Relaxed surfaces of Y4Ca4Mn2Fe3Zr3O24 (Cc)

Miller indices refer to the conventional cell with roughly a = 11.3 Å, b = 10.8 Å, c = 16.4 Å, beta = 110.2°. A slab's termination, or an adsorbate's site, needn't be the most stable one. Unless it was free, the lattice is the bulk crystal's, which may come from another functional.

A (010) slab (16 Ca, 12 Fe, 8 Mn, 96 O, 16 Y and 12 Zr atoms), relaxed in r2SCAN:
160
Lattice="11.3375 0 0 5.5193 15.3747 0 0 0 25.8155" pbc="T T F"
O 12.25 3.605 7.939
O 6.747 3.703 7.941
O 12.065 11.404 7.933
O 6.535 7.989 7.977
O 6.458 11.49 8.039
O 14.602 13.365 8.032
O 12.348 15.041 8.028
O 6.42 15.318 7.998
O 12.322 8.021 8.11
O 8.821 13.471 8.19
O 2.644 5.854 8.439
O 3.461 1.854 8.533
Ca 5.945 1.707 8.636
Ca 5.872 5.842 8.606
Ca 11.484 5.79 8.625
Y 5.408 13.391 8.643
Y 11.018 13.37 8.645
Zr 2.661 3.822 8.729
O 8.33 5.866 8.685
Ca 10.941 1.913 8.79
Fe 8.285 3.951 8.85
Mn 13.981 7.727 8.81
Y 10.906 9.62 8.785
O 14.523 9.632 8.83
Zr 13.881 11.615 8.765
Zr 8.211 15.356 8.781
Fe 8.121 7.762 8.9
Y 5.474 9.642 8.906
Fe 8.139 11.636 8.946
Mn 13.946 15.093 8.916
O 8.619 9.703 8.981
O 8.552 1.686 9.133
O 10.123 4.129 9.791
O 4.527 4.337 9.845
O 10.097 7.513 9.829
O 4.504 7.405 9.938
O 10.073 11.781 9.898
O 15.651 14.915 9.949
O 4.401 11.825 9.964
O 10.195 14.894 10.086
O 12.935 12.187 10.399
O 1.888 3.989 10.565
O 7.529 4.046 10.649
O 7.309 7.432 10.636
O 7.249 12.019 10.561
O 7.385 15.25 10.574
O 13.147 7.334 10.663
O 12.923 15.04 10.72
O 11.707 9.686 10.8
O 5.917 1.785 10.985
O 11.533 1.874 11.005
O 5.75 9.571 11.083
Y 8.851 5.785 11.165
Y 3.231 5.825 11.329
Y 8.242 1.81 11.388
Zr 5.635 3.791 11.461
Fe 11.262 3.753 11.454
Mn 5.641 7.72 11.532
Zr 11.342 7.72 11.505
Ca 14.015 9.55 11.517
Fe 16.821 15.365 11.508
Ca 8.053 9.593 11.588
Zr 11.253 11.596 11.613
Fe 5.596 11.689 11.576
Ca 14.449 13.422 11.636
Ca 8.695 13.647 11.58
Mn 11.284 15.332 11.592
Y 2.365 1.938 11.887
O 11.039 5.719 11.88
O 5.471 5.855 11.959
O 5.427 13.519 12.198
O 11.067 13.562 12.289
O 9.649 0.453 12.543
O 9.617 3.369 12.534
O 3.94 0.432 12.648
O 3.932 3.458 12.567
O 4.04 8.068 12.558
O 9.584 8.132 12.643
O 9.564 11.047 12.597
O 15.237 11.127 12.651
O 6.824 0.445 13.129
O 12.478 3.442 13.122
O 6.699 8.119 13.124
O 1.28 0.381 13.216
O 6.805 3.359 13.176
O 12.409 8.141 13.23
O 6.692 11.144 13.205
O 12.375 11.059 13.24
O 8.307 5.874 13.484
O 2.667 5.833 13.575
O 8.23 13.542 13.813
Y 5.126 9.624 13.887
O 13.799 13.406 13.892
Ca 11.689 5.734 14.137
Mn 2.881 0.032 14.24
Ca 5.293 1.906 14.185
Zr 8.493 3.908 14.16
Fe 2.836 4.003 14.196
Ca 5.935 5.96 14.192
Mn 8.525 7.644 14.18
Zr 8.582 0.031 14.268
Ca 11.25 1.865 14.251
Fe 14.061 7.678 14.265
Fe 14.022 11.439 14.317
Zr 8.394 11.478 14.311
Y 11.001 9.498 14.385
Y 5.99 13.513 14.445
Y 11.612 13.47 14.609
O 2.99 1.883 14.688
O 8.675 9.472 14.788
O 14.293 9.562 14.769
O 8.946 1.998 14.973
O 10.163 7.353 15.053
O 10.288 11.733 15.125
O 15.907 15.022 15.109
O 10.068 15.118 15.135
O 4.492 4.328 15.209
O 4.626 7.563 15.199
O 4.649 11.675 15.207
O 10.177 4.497 15.371
O 7.435 7.207 15.687
O 1.643 4.139 15.809
O 12.891 7.229 15.825
O 7.265 15.092 15.835
O 7.314 4.094 15.874
O 7.286 12.024 15.927
O 12.857 15.197 15.944
O 12.882 11.815 15.982
O 11.311 9.375 16.641
O 5.861 2.014 16.791
Fe 5.379 3.947 16.825
Fe 5.362 0.074 16.872
O 11.763 1.944 16.943
Y 2.714 1.954 16.866
Mn 11.185 7.407 16.857
Fe 11.044 11.637 16.924
Mn 11.22 0.04 16.962
Y 8.147 1.933 16.988
Zr 11.122 3.928 17.007
Zr 5.452 7.667 16.992
Ca 13.701 9.598 16.983
Zr 5.421 11.51 17.043
Y 2.647 5.705 17.133
Y 8.257 5.682 17.129
Ca 8.703 9.395 17.137
Ca 14.242 13.474 17.15
O 11.09 13.553 17.088
O 6.221 9.541 17.239
Ca 8.632 13.528 17.166
O 5.403 13.541 17.332
O 6.061 5.783 17.582
O 9.561 0.333 17.663
O 3.697 3.802 17.732
O 11.841 5.679 17.74
O 9.587 7.354 17.745
O 3.776 0.302 17.794
O 9.306 3.716 17.839
O 3.661 7.63 17.776
O 15.01 11.292 17.834
O 9.506 11.39 17.833

A (010) slab (16 Ca, 12 Fe, 8 Mn, 96 O, 16 Y and 12 Zr atoms), relaxed in r2SCAN:
160
Lattice="11.3375 0 0 5.5193 15.3747 0 0 0 25.803" pbc="T T F"
O 7.464 0.076 7.899
O 1.909 3.938 7.983
O 7.466 11.473 7.973
O 7.467 4.07 8.052
O 13.072 7.408 8.127
O 7.564 7.546 8.051
O 5.136 9.521 8.096
O 13.18 11.728 8.069
O 7.251 15.125 8.073
O 11.457 1.817 8.339
O 5.669 1.974 8.543
Ca 8.808 9.604 8.452
Ca 13.949 9.536 8.612
O 11.338 9.589 8.635
Y 2.524 1.73 8.737
Ca 14.156 13.713 8.697
Fe 5.877 0.041 8.844
Zr 11.418 3.764 8.797
O 5.129 5.788 8.751
O 10.898 5.802 8.794
Zr 5.769 7.758 8.819
Zr 5.738 11.404 8.842
Ca 8.624 13.328 8.797
Fe 5.783 3.83 8.909
Y 2.913 5.71 8.873
Y 8.636 5.756 8.872
Mn 11.441 7.691 8.926
Fe 11.574 11.588 8.889
Mn 5.629 15.353 8.917
Y 8.023 1.974 8.999
O 5.278 13.434 9.222
O 11.04 13.486 9.16
O 9.532 3.549 9.786
O 3.989 0.361 9.854
O 9.622 0.394 9.869
O 3.815 3.5 9.91
O 9.699 7.968 9.947
O 9.523 11.172 9.915
O 15.239 10.96 10.007
O 3.847 8.017 10.139
O 6.89 0.332 10.518
O 1.282 0.769 10.491
O 6.754 3.491 10.547
O 12.262 3.655 10.578
O 6.579 8.017 10.633
O 6.506 11.091 10.642
O 12.385 8.03 10.737
O 12.183 11.332 10.7
O 8.194 5.801 10.995
O 2.513 5.887 11.031
O 7.984 13.429 10.958
O 13.86 13.532 10.967
Y 10.791 9.652 11.201
Ca 5.376 1.868 11.333
Zr 2.826 0.016 11.548
Ca 10.908 1.917 11.535
Fe 8.472 3.88 11.501
Fe 8.432 7.718 11.545
Fe 8.378 11.474 11.488
Zr 14.06 11.495 11.516
Y 11.576 13.553 11.517
Mn 14.086 15.359 11.489
Ca 11.504 5.755 11.649
Mn 14.009 7.705 11.591
Zr 2.782 3.837 11.654
Ca 5.962 5.859 11.695
Y 5.164 9.465 11.671
Y 5.843 13.319 11.71
O 8.629 1.834 11.955
O 8.631 9.583 12.029
O 14.256 9.509 12.174
O 3.083 1.947 12.383
O 10.032 12.048 12.515
O 15.673 14.952 12.474
O 10.036 4.225 12.641
O 4.417 11.88 12.645
O 10.152 14.943 12.595
O 4.428 4.486 12.652
O 9.956 7.166 12.712
O 4.517 7.347 12.771
O 12.945 15.035 13.033
O 7.046 14.853 13.092
O 7.326 4.193 13.159
O 13.061 7.256 13.209
O 7.127 11.912 13.163
O 12.857 12.173 13.152
O 1.604 4.361 13.289
O 7.245 7.264 13.33
O 11.511 9.635 13.421
O 5.828 1.821 13.629
O 11.54 1.895 13.775
O 5.72 9.521 13.849
Y 8.073 1.777 14.133
Y 8.752 5.632 14.093
Zr 11.211 11.524 14.149
Ca 14.391 13.547 14.109
Mn 5.58 0.018 14.212
Ca 8.595 13.443 14.154
Fe 11.342 0.03 14.259
Zr 5.631 3.807 14.288
Fe 11.287 3.786 14.316
Y 3.147 5.866 14.286
Mn 5.658 7.671 14.315
Zr 11.254 7.704 14.256
Ca 7.999 9.605 14.268
Fe 5.563 11.568 14.303
Ca 13.804 9.555 14.47
Y 2.362 1.964 14.603
O 10.893 5.742 14.846
O 5.432 5.844 14.837
O 5.284 13.488 14.809
O 10.942 13.574 14.772
O 3.957 0.343 15.067
O 3.755 3.644 15.104
O 9.488 0.33 15.171
O 9.415 3.403 15.162
O 9.353 11.343 15.226
O 3.981 8.02 15.286
O 9.711 8.457 15.313
O 15.183 11.178 15.257
O 6.757 0.33 15.665
O 6.811 3.273 15.797
O 1.27 0.28 15.857
O 12.432 3.484 15.889
O 12.417 8.049 15.95
O 6.713 8.081 15.935
O 12.243 11.187 15.894
O 6.623 11.237 16.018
O 8.187 5.747 16.582
O 2.611 5.799 16.644
Y 5.114 9.661 16.805
Mn 3.013 0.003 16.878
Fe 3.146 3.9 16.915
Mn 8.538 7.665 16.887
Fe 14.211 11.517 16.895
Y 5.727 13.443 16.932
Y 11.341 13.398 16.931
Zr 8.678 0.071 16.985
Zr 8.647 3.716 16.962
Ca 11.533 5.641 17.006
Fe 2.968 7.728 16.959
Zr 8.509 11.451 17.007
O 7.988 13.489 17.012
Ca 5.728 6.025 17.106
Y 10.953 9.418 17.067
O 13.558 13.475 17.053
Ca 5.52 1.849 17.191
O 2.909 1.902 17.169
O 14.097 9.661 17.261
Ca 11.717 1.917 17.352
O 8.548 9.504 17.465
O 8.046 1.833 17.707
O 4.751 4.04 17.735
O 10.16 7.437 17.731
O 10.163 15.095 17.677
O 10.375 3.786 17.831
O 10.337 11.625 17.821
O 4.558 11.757 17.752
O 15.993 15.233 17.752
O 4.555 7.764 17.904

A (110) slab (16 Ca, 12 Fe, 8 Mn, 96 O, 16 Y and 12 Zr atoms), relaxed in r2SCAN with the first 73 atoms held:
160
Lattice="7.829 0 0 -3.8326 15.839 0 0 0 30.5957" pbc="T T F"
O 6.348 1.999 11.849
O 1.719 12.227 11.978
O 0.117 4.207 12.383
O 4.137 8.061 12.374
O 2.711 5.642 12.496
Ca 3.85 13.563 12.512
Zr 2.131 7.619 12.75
O 1.679 15.236 12.681
Fe -1.736 7.707 12.802
Y 0.11 13.593 12.78
O 2.574 0.205 12.93
Y 4.316 1.781 12.98
O 1.628 9.638 12.981
Ca 0.408 1.678 13.113
O 3.997 11.099 13.142
O 0.157 7.196 13.166
O 2.527 3.055 13.548
Mn 2.109 11.369 13.642
O 5.641 3.774 13.735
Fe -1.863 11.384 13.685
O -1.99 13.345 13.681
O -1.545 9.416 13.752
O 0.192 11.597 14.124
Y -0.41 5.301 14.286
Ca 3.958 5.206 14.417
O 2.498 13.103 14.354
O 4.023 15.556 14.421
O 5.598 6.774 14.544
Fe -1.843 15.08 14.636
Fe 2.062 15.172 14.637
O 2.428 7.723 14.799
Ca 4.216 9.166 14.849
O 5.393 1.217 14.88
Y 0.381 9.222 14.912
O 0.125 14.603 14.909
O 0.003 2.616 15.241
O 1.623 5.042 15.369
O 2.416 10.61 15.355
Zr 1.997 3.004 15.606
O 2.171 0.955 15.688
Fe 5.916 2.973 15.67
O -2.343 11.347 15.651
O 3.977 3.304 16.149
Ca -0.208 12.706 16.114
O -0.033 7.311 16.214
Y 3.648 12.634 16.163
O 6.384 4.784 16.272
O -2.449 14.191 16.45
Zr 1.93 6.728 16.548
Fe 5.882 6.683 16.566
O 2.467 14.931 16.614
Y 0.097 0.665 16.65
Ca 4.169 0.754 16.838
O 5.282 8.594 16.822
O 3.88 6.146 16.957
O 0.049 10.128 16.964
O 1.699 12.346 17.406
O 6.277 2.1 17.502
Mn 1.93 10.431 17.528
Zr -1.985 10.457 17.491
O 2.243 8.532 17.622
O 1.613 2.947 17.674
O 3.807 10.817 17.874
Ca -0.356 4.225 18.24
O -0.048 14.796 18.218
Y 3.7 4.198 18.252
O 1.372 5.82 18.324
O -1.283 12.223 18.349
Zr 1.899 14.126 18.455
Zr -2.007 14.169 18.478
O 1.233 0.363 18.629
O 6.109 6.606 18.583
Ca 0.037 8.219 18.677
O 2.267 6.932 7.732
O 0.21 4.405 7.778
O 2.528 2.959 8.002
Zr 2.238 4.937 8.064
O -1.928 13.474 8.145
Fe 6.344 4.999 8.409
O 4.414 4.944 8.507
Ca -0.035 14.556 8.682
O 1.743 0.337 8.939
Zr 2.214 8.522 8.937
O 0.296 9.008 8.865
Y 4.216 14.63 8.856
O 6.765 0.954 8.98
Y 0.606 2.455 9.053
O -1.301 6.665 9.052
Fe -1.499 8.521 9.232
O -2.131 10.362 9.229
Ca 4.403 2.743 9.278
O 0.419 12.133 9.428
O 4.233 8.173 9.543
O 2.066 14.253 9.576
Zr -1.615 12.204 9.698
O 2.566 10.434 9.91
Mn 2.226 12.32 9.931
O 6.648 3.9 9.974
O 2.011 4.886 10.053
O 4.12 12.696 10.183
O 4.163 0.796 10.486
Y 4.116 6.19 10.566
O 1.841 7.624 10.704
Zr 6.099 0.219 10.784
Ca 0.063 6.107 10.797
O -0.972 14.116 10.757
Zr 2.219 0.198 10.933
O 1.65 2.271 11.057
O -1.284 8.506 11.125
Y 4.468 9.968 11.123
Ca 0.409 10.19 11.068
O -3.613 15.432 11.138
O 4.289 3.626 11.384
O -1.505 11.441 11.695
Mn 2.173 3.947 11.826
Mn 6.125 3.898 11.838
O 5.859 5.781 11.881
Y 4.109 8.101 18.751
O 3.858 13.6 18.81
O 3.943 1.872 18.863
O -1.848 9.407 19.283
O 5.976 0.137 19.45
Mn 1.805 2.011 19.402
Mn 5.733 1.993 19.359
O 5.54 3.951 19.493
O 1.425 10.31 19.561
O -0.28 2.332 19.985
O 3.736 6.259 20.019
O 2.328 3.781 20.058
Ca 3.47 11.682 20.174
O 1.354 13.384 20.266
Zr 1.73 5.705 20.368
Fe 5.649 5.942 20.411
O 1.315 7.736 20.522
Y -0.087 11.672 20.532
O -1.731 14.31 20.548
O -0.307 5.414 20.794
Ca -3.754 15.666 20.787
Y 0.179 15.727 20.773
O 3.688 9.227 20.856
O 2.192 1.291 21.121
O 5.189 1.96 21.238
Fe -2.144 9.486 21.156
O -2.295 11.374 21.211
Mn 1.779 9.553 21.32
Y 6.686 3.506 21.6
O 5.824 7.567 21.639
O -0.208 9.581 21.613
Ca 3.416 3.215 21.875
O 1.914 11.312 21.865
Fe -2.162 13.108 22.018
O 5.088 4.829 22.108
O 3.824 13.527 22.053
Fe 1.828 13.369 22.198
O 1.866 5.724 22.399
Ca 3.637 7.218 22.353
Y 0.184 7.433 22.366
O -0.37 12.93 22.428
O 1.497 15.136 22.362
O 1.922 8.592 22.911

A (20-1) slab (16 Ca, 12 Fe, 8 Mn, 96 O, 16 Y and 12 Zr atoms), relaxed in r2SCAN with the first 64 atoms held:
160
Lattice="10.7997 0 0 -5.3999 15.3755 0 0 0 26.2581" pbc="T T F"
Ca 6.815 5.924 11.315
Y -3.89 13.48 11.319
Y 1.374 13.681 11.289
Ca 1.441 5.926 11.391
O 3.28 9.734 11.427
O 8.893 1.939 11.451
O 3.556 2.013 11.462
O -1.767 9.629 11.539
Mn -1.301 7.775 11.649
Fe 3.988 0.113 11.717
Mn 9.471 0.112 11.701
Zr -1.341 3.922 11.695
Fe 4.027 3.93 11.689
Zr 4.059 7.815 11.672
Fe -1.305 11.707 11.68
Zr 4.027 11.656 11.696
Ca 6.607 1.982 11.907
O -0.806 5.938 11.86
O -0.803 13.596 11.876
O 4.683 13.668 11.87
O 4.593 5.849 11.959
Y 6.886 9.613 11.995
Ca 1.325 1.95 12.084
Y 1.071 9.732 12.131
O 7.951 7.46 12.703
O -3.016 11.958 12.748
O 2.431 15.068 12.74
O 7.832 4.526 12.829
O 2.336 12.153 12.793
O -3.101 15.092 12.83
O 2.439 4.351 12.883
O 2.494 7.363 12.94
O -0.277 8.129 13.318
O 5.258 8.273 13.339
O 5.046 0.566 13.382
O -0.259 11.236 13.364
O 5.048 11.219 13.444
O 10.512 0.538 13.505
O 5.039 3.52 13.494
O -0.345 3.628 13.476
Y -1.374 6.021 14.123
Ca -1.415 13.639 14.149
Y 3.89 5.82 14.154
Ca 3.959 13.641 14.226
O 7.52 2.074 14.262
O 1.844 9.728 14.297
O 7.306 9.654 14.286
O 1.767 1.969 14.373
Mn 1.301 0.115 14.483
Zr 6.74 0.155 14.506
Fe 1.305 4.047 14.514
Zr 6.773 3.996 14.531
Mn 6.729 7.827 14.535
Zr -4.059 11.637 14.529
Fe 1.373 11.645 14.523
Fe 1.412 7.829 14.551
O 0.803 5.935 14.71
O 6.117 6.008 14.704
Ca -1.207 9.697 14.741
O -4.594 13.654 14.694
Y 3.914 1.953 14.829
O 0.807 13.564 14.794
Ca 4.074 9.665 14.919
Y 9.729 2.071 14.965
O 10.311 0.395 7.918
O 5.079 7.774 7.894
O -0.54 3.748 8.025
O 5.026 3.874 7.983
O -0.352 7.831 8.018
O -0.494 11.479 7.975
O 4.929 0.325 8.063
O 4.956 11.463 8.071
O 2.133 2.026 8.425
O 1.817 9.59 8.562
Ca 4.167 13.561 8.582
O 6.999 1.961 8.722
Y -1.287 5.946 8.67
Y 4.382 5.868 8.688
O 7.213 9.68 8.663
Ca -1.391 13.491 8.692
Ca 4.074 9.544 8.84
Zr 1.216 0.211 8.878
Zr 1.233 3.826 8.895
O 6.623 5.886 8.926
Mn 1.252 7.784 8.908
Fe 6.652 7.919 8.891
Zr 1.199 11.489 8.854
O -4.315 13.554 8.919
Mn 6.465 0.129 8.962
Fe 6.634 3.904 8.993
O 0.913 5.864 9.023
Fe 6.563 11.439 8.96
O 0.868 13.648 8.994
Y 9.152 1.868 9.104
Ca -1.376 9.626 9.13
Y 4.248 2.136 9.178
O 2.794 15.194 9.769
O 8.423 4.194 9.913
O 3.061 4.334 9.899
O 3.013 7.343 9.875
O -2.289 7.392 10.046
O 2.918 12.245 10.015
O -2.462 12.003 10.102
O -2.511 15.072 10.13
O 5.673 0.408 10.574
O 0.192 0.539 10.557
O 0.411 3.491 10.647
O 5.672 3.626 10.616
O 5.783 8.178 10.603
O 0.331 8.141 10.726
O 0.369 11.294 10.651
O 5.818 11.243 10.765
O 8.555 4.412 15.503
O 3.05 7.435 15.531
O -2.489 15.202 15.468
O 3.049 4.266 15.557
O -2.434 7.369 15.576
O 2.976 12.025 15.616
O 3.011 15.15 15.631
O -2.394 12.252 15.651
O 0.318 0.459 16.14
O 5.612 0.584 16.195
O 0.227 3.604 16.22
O 0.292 8.285 16.303
O 5.754 11.343 16.302
O 5.814 3.643 16.355
O 5.718 8.216 16.389
O 0.317 11.293 16.365
Y -4.066 13.759 17.022
O 3.665 1.994 17.147
Ca 1.443 6.027 17.118
Ca 6.671 6.011 17.14
O -1.909 9.789 17.111
Y 1.465 13.538 17.092
O 9.26 2.091 17.244
Fe -1.363 4.061 17.202
Fe 3.978 11.835 17.229
Fe 9.315 0.035 17.301
Mn 3.99 0.116 17.282
Zr -1.484 7.706 17.296
O 3.889 9.787 17.292
Zr -1.474 11.839 17.334
Zr 3.886 4.073 17.377
Mn 4.037 7.836 17.365
Y 1.718 9.784 17.41
O 4.604 13.632 17.549
Ca 1.39 2.007 17.598
Ca 7.01 2.025 17.608
O -0.794 5.813 17.575
O -0.694 13.712 17.637
O 4.486 5.982 17.651
Y 6.73 9.752 17.676
O 7.999 4.182 18.125
O 2.38 7.844 18.203
O 2.351 11.824 18.21
O -2.994 15.263 18.159
O 2.321 15.285 18.202
O 2.206 4.092 18.277
O -3.226 11.874 18.267
O 7.661 7.802 18.36

A (001) slab (8 Ca, 6 Fe, 4 Mn, 48 O, 8 Y and 6 Zr atoms, net moment 1.7 μB), relaxed in r2SCAN with the first 28 atoms held:
80
Lattice="7.829 0 0 -0.3801 7.8198 0 0 0 29.3937" pbc="T T F"
O 0.81 6.187 13.044
O 7.301 0.86 13.074
O 3.318 4.782 13.056
O 4.914 2.3 13.152
Zr 2.939 2.806 13.463
Zr 2.761 6.724 13.51
Fe 6.638 6.696 13.471
Fe 6.807 2.776 13.561
O 0.933 3.276 13.801
O 6.411 4.72 13.881
O 4.724 7.189 13.997
O 2.643 0.841 14.056
Y 0.512 4.884 15.337
O 6.615 2.265 15.448
O 7.237 6.907 15.388
Ca 0.855 1.14 15.469
Y 4.689 1.092 15.539
O 3.442 3.066 15.478
Ca 4.653 5.016 15.47
O 2.448 6.116 15.52
O 1.073 3.261 16.935
O 6.51 4.701 16.893
O 4.641 7.137 16.911
O 2.654 0.995 16.992
Mn 2.961 2.841 17.317
Fe 6.934 2.803 17.342
Mn 2.761 6.663 17.341
Zr 6.675 6.706 17.357
O 6.668 2.46 7.667
O 2.59 6.071 7.665
O 7.227 7.035 7.681
O 3.314 2.99 7.794
Ca 0.522 5.065 7.912
Ca 4.811 1.251 7.983
Y 4.371 4.845 8.03
Y 0.561 1.153 8.056
O 4.678 7.103 9.135
O 2.495 0.895 9.17
O 6.236 4.843 9.169
O 0.804 3.274 9.318
Mn 2.853 2.786 9.634
Mn 6.772 2.913 9.614
Fe 6.577 6.702 9.592
Zr 2.689 6.794 9.606
O 7.334 0.808 9.964
O 4.966 2.339 9.996
O 3.27 4.708 9.989
O 0.773 6.203 10.064
O 2.349 2.574 11.47
O 7.008 3.248 11.518
Y 0.978 4.453 11.513
O 6.136 6.53 11.547
Ca 1.121 0.545 11.578
Y 5.501 0.757 11.583
Ca 5.076 4.502 11.569
O 3.077 7.444 11.563
O 4.876 2.432 17.675
O 7.408 0.872 17.772
O 3.361 4.663 17.75
O 0.89 6.425 17.816
O 2.469 2.541 19.1
O 7.07 3.257 19.196
Ca 1.253 4.548 19.242
O 3.062 7.195 19.201
Y 1.349 0.618 19.284
Ca 5.327 0.835 19.342
Y 4.958 4.245 19.324
O 6.03 6.324 19.322
O 7.309 0.88 20.725
O 4.696 2.535 20.728
O 3.204 4.711 20.746
O 0.846 6.493 20.803
Fe 2.921 2.696 21.022
Fe 7.233 2.801 21.054
Zr 2.923 6.707 21.131
Zr 6.632 6.524 21.224
O 2.666 0.928 21.289
O 1.195 3.157 21.357
O 6.504 4.565 21.457
O 4.76 7.077 21.789
